Relaxed surfaces of TeTlInO6 (Cmmm)

Miller indices refer to the conventional cell with roughly a = 6.8 Å, b = 6.8 Å, c = 39.2 Å. A slab's termination, or an adsorbate's site, needn't be the most stable one. Unless it was free, the lattice is the bulk crystal's, which may come from another functional.

A (001) slab (8 In, 48 O, 8 Te and 8 Tl atoms), relaxed in r2SCAN+rVV10 with the first 54 atoms held:
72
Lattice="4.8405 0 0 -0.0002 4.8405 0 0 0 51.9269" pbc="T T F"
Tl 0 0 12.23
O 1.53 1.53 12.42
O 3.31 3.31 12.42
O 3.774 1.066 13.899
Te 2.42 2.42 13.897
O 1.066 3.774 13.899
O 1.53 1.53 15.375
O 3.31 3.31 15.375
Tl 0 0 15.569
Tl 2.42 2.42 17.253
O 3.953 0.888 17.453
O 0.888 3.953 17.453
Te 0 0 18.93
O 1.364 1.364 18.945
O 3.476 3.477 18.945
O 3.936 0.905 20.38
O 0.905 3.936 20.38
In 2.42 2.42 20.496
In 0 0 22.128
O 1.518 1.518 22.25
O 3.322 3.322 22.25
O 3.795 1.045 23.702
Te 2.42 2.42 23.701
O 1.045 3.795 23.702
O 1.518 1.518 25.153
O 3.322 3.322 25.153
In 0 0 25.278
In 2.42 2.42 26.902
O 3.938 0.902 27.027
O 0.902 3.938 27.027
Te 0 0 28.478
O 1.375 1.375 28.478
O 3.465 3.465 28.478
O 3.938 0.902 29.929
O 0.902 3.938 29.929
In 2.42 2.42 30.054
In 0 0 31.679
O 1.518 1.518 31.804
O 3.322 3.322 31.804
O 3.795 1.045 33.254
Te 2.42 2.42 33.256
O 1.045 3.795 33.254
O 1.518 1.518 34.707
O 3.322 3.322 34.707
In 0 0 34.828
In 2.42 2.42 36.461
O 3.936 0.905 36.576
O 0.905 3.936 36.576
Te 0 0 38.026
O 1.364 1.364 38.011
O 3.476 3.477 38.011
O 3.953 0.888 39.503
O 0.888 3.953 39.503
Tl 2.42 2.42 39.704
O 3.928 0.913 7.31
O 0.913 3.928 7.31
Tl 2.42 2.42 7.353
Te 0 0 8.806
O 1.338 1.338 8.904
O 3.502 3.502 8.904
O 3.95 0.89 10.327
O 0.89 3.95 10.327
Tl 2.42 2.42 10.572
Tl 0 0 41.351
O 1.53 1.53 41.6
O 3.311 3.311 41.6
O 3.758 1.082 43.021
O 1.082 3.758 43.021
Te 2.42 2.42 43.121
Tl 0 0 44.57
O 1.507 1.507 44.617
O 3.333 3.333 44.617

A (001) slab (8 In, 48 O, 8 Te and 8 Tl atoms), relaxed in r2SCAN+rVV10 with the first 54 atoms held:
72
Lattice="4.8405 0 0 -0.0002 4.8405 0 0 0 51.9362" pbc="T T F"
In 0 0 12.076
O 1.518 1.518 12.197
O 3.322 3.322 12.197
O 3.795 1.045 13.65
Te 2.42 2.42 13.648
O 1.045 3.795 13.65
O 1.518 1.518 15.1
O 3.322 3.322 15.1
In 0 0 15.225
In 2.42 2.42 16.85
O 3.938 0.902 16.975
O 0.902 3.938 16.975
Te 0 0 18.426
O 1.375 1.375 18.426
O 3.465 3.465 18.426
O 3.938 0.902 19.877
O 0.902 3.938 19.877
In 2.42 2.42 20.002
In 0 0 21.626
O 1.518 1.518 21.751
O 3.322 3.322 21.751
O 3.795 1.045 23.201
Te 2.42 2.42 23.203
O 1.045 3.795 23.201
O 1.518 1.518 24.654
O 3.322 3.322 24.654
In 0 0 24.776
In 2.42 2.42 26.408
O 3.936 0.905 26.524
O 0.905 3.936 26.524
Te 0 0 27.974
O 1.364 1.364 27.959
O 3.476 3.477 27.959
O 3.953 0.888 29.451
O 0.888 3.953 29.451
Tl 2.42 2.42 29.651
Tl 0 0 31.335
O 1.53 1.53 31.528
O 3.31 3.31 31.528
O 3.774 1.066 33.005
Te 2.42 2.42 33.007
O 1.066 3.774 33.005
O 1.53 1.53 34.484
O 3.31 3.31 34.484
Tl 0 0 34.674
Tl 2.42 2.42 36.367
O 3.95 0.89 36.557
O 0.89 3.95 36.557
Te 0 0 38.035
O 1.354 1.354 38.035
O 3.486 3.487 38.035
O 3.95 0.89 39.514
O 0.89 3.95 39.514
Tl 2.42 2.42 39.704
O 3.934 0.906 7.32
O 0.906 3.934 7.32
Tl 2.42 2.42 7.353
Te 0 0 8.824
O 1.35 1.35 8.931
O 3.491 3.491 8.931
O 3.936 0.904 10.31
O 0.904 3.936 10.31
In 2.42 2.42 10.477
Tl 0 0 41.361
O 1.53 1.53 41.606
O 3.311 3.311 41.606
O 3.758 1.082 43.029
O 1.082 3.758 43.029
Te 2.42 2.42 43.127
Tl 0 0 44.58
O 1.507 1.507 44.624
O 3.333 3.333 44.624
